Relaxed surfaces of ZnTi6N4 (P63/mmc)

Miller indices refer to the conventional cell with roughly a = 3.0 Å, c = 33.1 Å. A slab's termination, or an adsorbate's site, needn't be the most stable one. Unless it was free, the lattice is the bulk crystal's, which may come from another functional.

A (0001) slab (8 N, 12 Ti and 2 Zn atoms, net moment 2.2 μB), relaxed in r2SCAN with the first 15 atoms held:
22
Lattice="3.0206 0 0 -1.5103 2.6159 0 0 0 44.7793" pbc="T T F"
Ti 0 0 11.855
N 0 1.744 13.086
Ti 1.51 0.872 14.166
Ti 0 1.744 16.667
N 1.51 0.872 17.746
Ti 0 0 18.978
N 0 1.744 20.244
Ti 1.51 0.872 21.297
Zn 0 0 23.483
Ti 1.51 0.872 25.669
N 0 1.744 26.721
Ti 0 0 27.988
N 1.51 0.872 29.219
Ti 0 1.744 30.298
Ti 1.51 0.872 32.8
Zn 0 0 7.418
Ti 0 1.744 9.523
N 1.51 0.872 10.592
N 0 1.744 33.919
Ti 0 0 35.144
N 1.51 0.872 36.395
Ti 0 1.744 37.487

A (10-16) slab (40 N, 60 Ti and 10 Zn atoms, net moment 9.9 μB), relaxed in r2SCAN with the first 49 atoms held:
110
Lattice="3.0206 0 0 0 35.8805 0 0 0 28.4852" pbc="T T F"
Ti 1.51 8.424 11.728
N 0 30.347 11.726
N 0 7.072 12.04
N 1.51 32.974 12.034
Ti 1.51 21.057 12.055
Ti 1.51 5.583 12.285
Ti 0 23.523 12.285
N 0 4.063 12.515
Ti 0 15.981 12.495
Ti 1.51 25.983 12.512
Zn 0 0.388 12.667
Zn 1.51 18.328 12.667
Ti 1.51 2.735 12.839
N 1.51 14.653 12.818
Ti 0 28.613 12.822
Ti 0 13.133 13.049
Ti 1.51 31.073 13.049
N 1.51 11.644 13.294
N 0 21.622 13.299
Ti 0 33.539 13.279
Ti 0 10.292 13.606
N 1.51 24.249 13.608
Ti 0 7.28 14.08
N 1.51 29.203 14.078
N 1.51 5.927 14.392
Ti 0 19.912 14.407
N 0 31.83 14.387
Ti 0 4.439 14.637
Ti 1.51 22.379 14.637
Ti 1.51 14.836 14.847
N 1.51 2.918 14.868
Ti 0 24.838 14.864
Zn 0 17.184 15.019
Zn 1.51 35.124 15.019
Ti 0 1.591 15.191
N 0 13.508 15.171
Ti 1.51 27.469 15.174
Ti 1.51 11.988 15.401
Ti 0 29.929 15.401
N 0 10.499 15.646
Ti 1.51 32.395 15.631
N 1.51 20.477 15.652
Ti 1.51 9.147 15.958
N 0 23.105 15.96
Ti 1.51 6.135 16.432
N 0 28.058 16.43
N 0 4.783 16.744
N 1.51 30.686 16.739
Ti 1.51 18.768 16.76
Ti 1.51 23.151 7.388
Ti 0 25.584 7.67
Ti 0 18.053 7.895
N 1.51 16.727 8.008
Zn 1.51 20.364 8.233
Ti 0 15.324 8.474
N 1.51 13.792 8.578
N 0 23.806 8.597
N 1.51 26.439 8.782
Ti 0 12.528 8.988
Ti 0 9.495 9.541
N 1.51 8.13 9.576
Ti 0 22.137 9.718
N 0 33.927 9.83
Ti 1.51 24.572 9.917
Ti 0 6.742 10.026
Ti 0 27.057 10.031
N 1.51 5.203 10.108
Ti 1.51 17.101 10.131
Zn 0 19.41 10.4
Zn 1.51 1.539 10.513
Ti 0 3.95 10.495
N 0 15.729 10.473
Ti 1.51 29.638 10.567
Ti 1.51 14.249 10.742
Ti 1.51 34.644 10.72
Ti 0 32.263 10.763
N 0 12.788 10.977
N 1.51 22.746 10.97
Ti 1.51 11.386 11.24
N 0 25.394 11.227
Ti 1.51 3.309 16.953
Ti 0 21.213 17.064
N 0 1.833 17.217
Ti 0 13.6 17.198
Zn 1.51 15.966 17.18
Ti 1.51 23.839 17.163
Zn 0 34.036 17.296
Ti 1.51 0.463 17.556
N 1.51 12.351 17.584
Ti 0 26.351 17.602
Ti 0 10.814 17.662
N 0 19.361 17.718
Ti 1.51 28.844 17.785
Ti 0 31.311 17.95
Ti 0 8.059 18.129
N 1.51 9.422 18.105
N 1.51 22.047 18.305
Ti 0 5.025 18.724
N 1.51 27.014 18.892
N 1.51 3.763 19.127
N 0 29.637 19.111
Ti 0 2.232 19.221
Ti 0 22.849 19.329
Zn 1.51 33.075 19.437
N 1.51 0.829 19.683
Ti 0 35.387 19.798
Ti 0 27.756 20.134
Ti 1.51 25.369 20.161
Ti 1.51 30.282 20.265
N 0 26.063 21.056

A (10-19) slab (40 N, 60 Ti and 10 Zn atoms, net moment 10 μB), relaxed in r2SCAN with the first 44 atoms held:
110
Lattice="3.0206 0 0 1.5103 39.9419 0 0 0 24.9415" pbc="T T F"
Ti 3.021 23.187 10.59
Ti 3.021 32.025 10.562
Zn 1.51 37.206 11.104
Ti 1.51 25.568 11.247
N 3.021 30.002 11.245
Ti 1.51 34.412 11.224
N 3.021 21.136 11.252
N 3.021 0.908 11.604
Ti 1.51 2.445 11.646
Ti 1.51 5.34 11.599
N 3.021 9.774 11.597
Ti 1.51 11.283 11.618
Ti 1.51 14.184 11.576
N 3.021 3.954 11.668
Ti 1.51 8.389 11.665
N 3.021 12.82 11.66
Ti 3.021 39.486 11.688
Ti 3.021 19.258 12.04
N 1.51 23.668 12.02
Ti 3.021 28.102 12.017
N 1.51 32.534 12.013
Zn 3.021 16.464 12.161
Ti 1.51 21.645 12.703
Ti 1.51 30.483 12.675
Zn 3.021 35.664 13.217
Ti 3.021 32.87 13.337
N 1.51 19.594 13.365
Ti 3.021 24.026 13.36
N 1.51 28.46 13.358
Ti 3.021 3.798 13.713
N 1.51 8.232 13.71
Ti 3.021 9.741 13.732
Ti 3.021 12.642 13.69
N 3.021 39.308 13.717
Ti 3.021 0.903 13.759
N 1.51 2.412 13.781
Ti 3.021 6.847 13.778
N 1.51 11.278 13.774
Ti 1.51 37.944 13.801
N 3.021 22.126 14.133
Ti 1.51 26.56 14.13
N 3.021 30.992 14.126
Ti 1.51 17.716 14.153
Zn 1.51 14.922 14.274
N 3.021 6.973 7.338
N 3.021 12.737 7.336
N 3.021 15.729 7.299
N 3.021 4.001 7.355
Ti 1.51 17.053 7.418
Ti 1.51 2.693 7.479
Ti 1.51 5.536 7.546
Ti 1.51 8.325 7.544
Ti 1.51 11.42 7.518
Ti 1.51 14.264 7.507
Ti 3.021 22.251 7.885
N 1.51 26.535 7.87
Ti 3.021 31.085 7.911
N 1.51 35.37 7.877
Zn 3.021 19.302 8.155
Ti 1.51 24.719 8.504
Ti 1.51 33.56 8.481
Ti 3.021 27.122 8.832
Ti 3.021 35.917 8.878
N 1.51 22.652 9.133
N 1.51 31.471 9.139
Zn 3.021 38.672 9.175
N 1.51 2.458 9.492
Ti 3.021 6.911 9.521
Ti 3.021 9.897 9.531
N 1.51 11.321 9.52
Ti 3.021 12.8 9.548
N 1.51 14.305 9.545
Ti 3.021 15.717 9.455
Ti 3.021 1.063 9.562
Ti 3.021 3.967 9.563
N 1.51 5.468 9.555
N 3.021 25.224 9.849
Ti 1.51 20.773 9.947
N 3.021 34.05 9.861
Ti 1.51 29.549 9.957
Zn 1.51 17.96 10.096
Ti 3.021 20.142 14.827
Ti 3.021 28.975 14.812
Zn 1.51 34.408 15.099
Ti 1.51 22.596 15.421
Ti 1.51 31.396 15.412
N 3.021 18.092 15.515
N 3.021 26.921 15.532
Ti 1.51 5.4 15.725
Ti 1.51 8.196 15.749
Ti 1.51 2.278 15.779
Ti 1.51 11.031 15.784
Ti 3.021 39.376 15.772
N 3.021 6.744 15.943
N 3.021 9.727 15.943
Ti 3.021 36.599 15.873
N 3.021 0.967 15.954
N 1.51 37.907 15.979
Zn 3.021 13.423 16.189
N 1.51 20.673 16.246
N 1.51 29.507 16.24
Ti 3.021 16.213 16.487
Ti 3.021 25.024 16.551
Zn 3.021 33.158 16.763
Ti 1.51 18.573 16.894
Ti 1.51 27.429 16.882
N 1.51 16.761 17.49
Ti 3.021 21.063 17.465
N 1.51 25.613 17.513
Ti 3.021 29.916 17.472
